Relaxed structures: Ba3Mg2As4

In Ba3Mg2As4, a fraction x of the Ba atoms was replaced by Sr. Every composition used one cell of 9 atoms with 3 of these sites, and the atoms and the lattice relaxed.

Ba3Mg2As4 (C2/m), relaxed in r2SCAN+SOC (our DFT code):
{"group": "C2/m", "cell": {"a": 17.206, "b": 4.581, "c": 7.343, "beta": 112.31}, "sites": [["As", "4i", 0.0131, 0.5, 0.6793], ["As", "4i", 0.2067, 0, 0.1809], ["Ba", "2a", 0, 0, 0], ["Ba", "4i", 0.1401, 0, 0.5641], ["Mg", "4i", 0.1768, 0.5, 0.9744]]}

Ba3Mg2As4 (C2/m), relaxed in r2SCANh (our DFT code):
{"group": "C2/m", "cell": {"a": 17.2, "b": 4.593, "c": 7.319, "beta": 112.36}, "sites": [["As", "4i", 0.0135, 0.5, 0.6789], ["As", "4i", 0.2065, 0, 0.1804], ["Ba", "2a", 0, 0, 0], ["Ba", "4i", 0.1393, 0, 0.5648], ["Mg", "4i", 0.1772, 0.5, 0.9743]]}

Ba3Mg2As4 (C2/m), relaxed in HSE06 (VASP):
{"group": "C2/m", "cell": {"a": 17.153, "b": 4.586, "c": 7.31, "beta": 112.31}, "sites": [["As", "4i", 0.0129, 0.5, 0.6787], ["As", "4i", 0.2063, 0, 0.1813], ["Ba", "2a", 0, 0, 0], ["Ba", "4i", 0.1394, 0, 0.5666], ["Mg", "4i", 0.1769, 0.5, 0.9739]]}

Ba2SrMg2As4 (C2/m), relaxed in GAM (VASP):
{"group": "C2/m", "cell": {"a": 17.228, "b": 4.696, "c": 7.179, "beta": 111.15}, "sites": [["As", "4i", 0.0114, 0.5, 0.6836], ["As", "4i", 0.1998, 0, 0.1805], ["Ba", "4i", 0.1396, 0, 0.5866], ["Mg", "4i", 0.1778, 0.5, 0.978], ["Sr", "2a", 0, 0, 0]]}

Ba2SrMg2As4 (C2/m), relaxed in r2SCAN+SOC (our DFT code):
{"group": "C2/m", "cell": {"a": 16.824, "b": 4.608, "c": 7.117, "beta": 111.12}, "sites": [["As", "4i", 0.0121, 0.5, 0.6851], ["As", "4i", 0.2022, 0, 0.1768], ["Ba", "4i", 0.1398, 0, 0.5687], ["Mg", "4i", 0.1749, 0.5, 0.9771], ["Sr", "2a", 0, 0, 0]]}

Ba2SrMg2As4 (C2/m), relaxed in r2SCANh (our DFT code):
{"group": "C2/m", "cell": {"a": 16.815, "b": 4.604, "c": 7.107, "beta": 111.14}, "sites": [["As", "4i", 0.012, 0.5, 0.6845], ["As", "4i", 0.2022, 0, 0.1765], ["Ba", "4i", 0.1399, 0, 0.5689], ["Mg", "4i", 0.1749, 0.5, 0.977], ["Sr", "2a", 0, 0, 0]]}

Ba2SrMg2As4 (C2/m), relaxed in HSE06 (VASP):
{"group": "C2/m", "cell": {"a": 16.788, "b": 4.599, "c": 7.104, "beta": 111.13}, "sites": [["As", "4i", 0.0116, 0.5, 0.684], ["As", "4i", 0.2022, 0, 0.1779], ["Ba", "4i", 0.1399, 0, 0.5702], ["Mg", "4i", 0.1748, 0.5, 0.9766], ["Sr", "2a", 0, 0, 0]]}

BaSr2Mg2As4 (C2/m), relaxed in r2SCAN+SOC (our DFT code):
{"group": "C2/m", "cell": {"a": 16.754, "b": 4.415, "c": 7.34, "beta": 113.18}, "sites": [["As", "4i", 0.0095, 0.5, 0.677], ["As", "4i", 0.2126, 0, 0.2017], ["Ba", "2a", 0, 0, 0], ["Mg", "4i", 0.1773, 0.5, 0.9755], ["Sr", "4i", 0.1404, 0, 0.5563]]}

BaSr2Mg2As4 (C2/m), relaxed in r2SCANh (our DFT code):
{"group": "C2/m", "cell": {"a": 16.744, "b": 4.413, "c": 7.33, "beta": 113.2}, "sites": [["As", "4i", 0.0095, 0.5, 0.6765], ["As", "4i", 0.2125, 0, 0.2013], ["Ba", "2a", 0, 0, 0], ["Mg", "4i", 0.1774, 0.5, 0.9754], ["Sr", "4i", 0.1403, 0, 0.5564]]}

BaSr2Mg2As4 (C2/m), relaxed in HSE06 (VASP):
{"group": "C2/m", "cell": {"a": 16.724, "b": 4.414, "c": 7.323, "beta": 113.14}, "sites": [["As", "4i", 0.009, 0.5, 0.6762], ["As", "4i", 0.212, 0, 0.2013], ["Ba", "2a", 0, 0, 0], ["Mg", "4i", 0.1771, 0.5, 0.9749], ["Sr", "4i", 0.1405, 0, 0.5581]]}

Sr3Mg2As4 (C2/m), relaxed in GAM (VASP):
{"group": "C2/m", "cell": {"a": 16.752, "b": 4.527, "c": 7.11, "beta": 111.59}, "sites": [["As", "4i", 0.0087, 0.5, 0.683], ["As", "4i", 0.2053, 0, 0.2046], ["Mg", "4i", 0.1784, 0.5, 0.9812], ["Sr", "2a", 0, 0, 0], ["Sr", "4i", 0.1383, 0, 0.5854]]}

Sr3Mg2As4 (C2/m), relaxed in r2SCAN+SOC (our DFT code):
{"group": "C2/m", "cell": {"a": 16.371, "b": 4.434, "c": 7.107, "beta": 111.96}, "sites": [["As", "4i", 0.0088, 0.5, 0.6833], ["As", "4i", 0.2081, 0, 0.199], ["Mg", "4i", 0.1756, 0.5, 0.9783], ["Sr", "2a", 0, 0, 0], ["Sr", "4i", 0.14, 0, 0.5608]]}

Sr3Mg2As4 (C2/m), relaxed in r2SCANh (our DFT code):
{"group": "C2/m", "cell": {"a": 16.369, "b": 4.457, "c": 7.061, "beta": 111.97}, "sites": [["As", "4i", 0.0094, 0.5, 0.683], ["As", "4i", 0.2078, 0, 0.1984], ["Mg", "4i", 0.1762, 0.5, 0.9787], ["Sr", "2a", 0, 0, 0], ["Sr", "4i", 0.1389, 0, 0.5618]]}

Sr3Mg2As4 (C2/m), relaxed in HSE06 (VASP):
{"group": "C2/m", "cell": {"a": 16.367, "b": 4.461, "c": 7.064, "beta": 111.95}, "sites": [["As", "4i", 0.0089, 0.5, 0.6826], ["As", "4i", 0.2076, 0, 0.1987], ["Mg", "4i", 0.176, 0.5, 0.9784], ["Sr", "2a", 0, 0, 0], ["Sr", "4i", 0.1389, 0, 0.563]]}
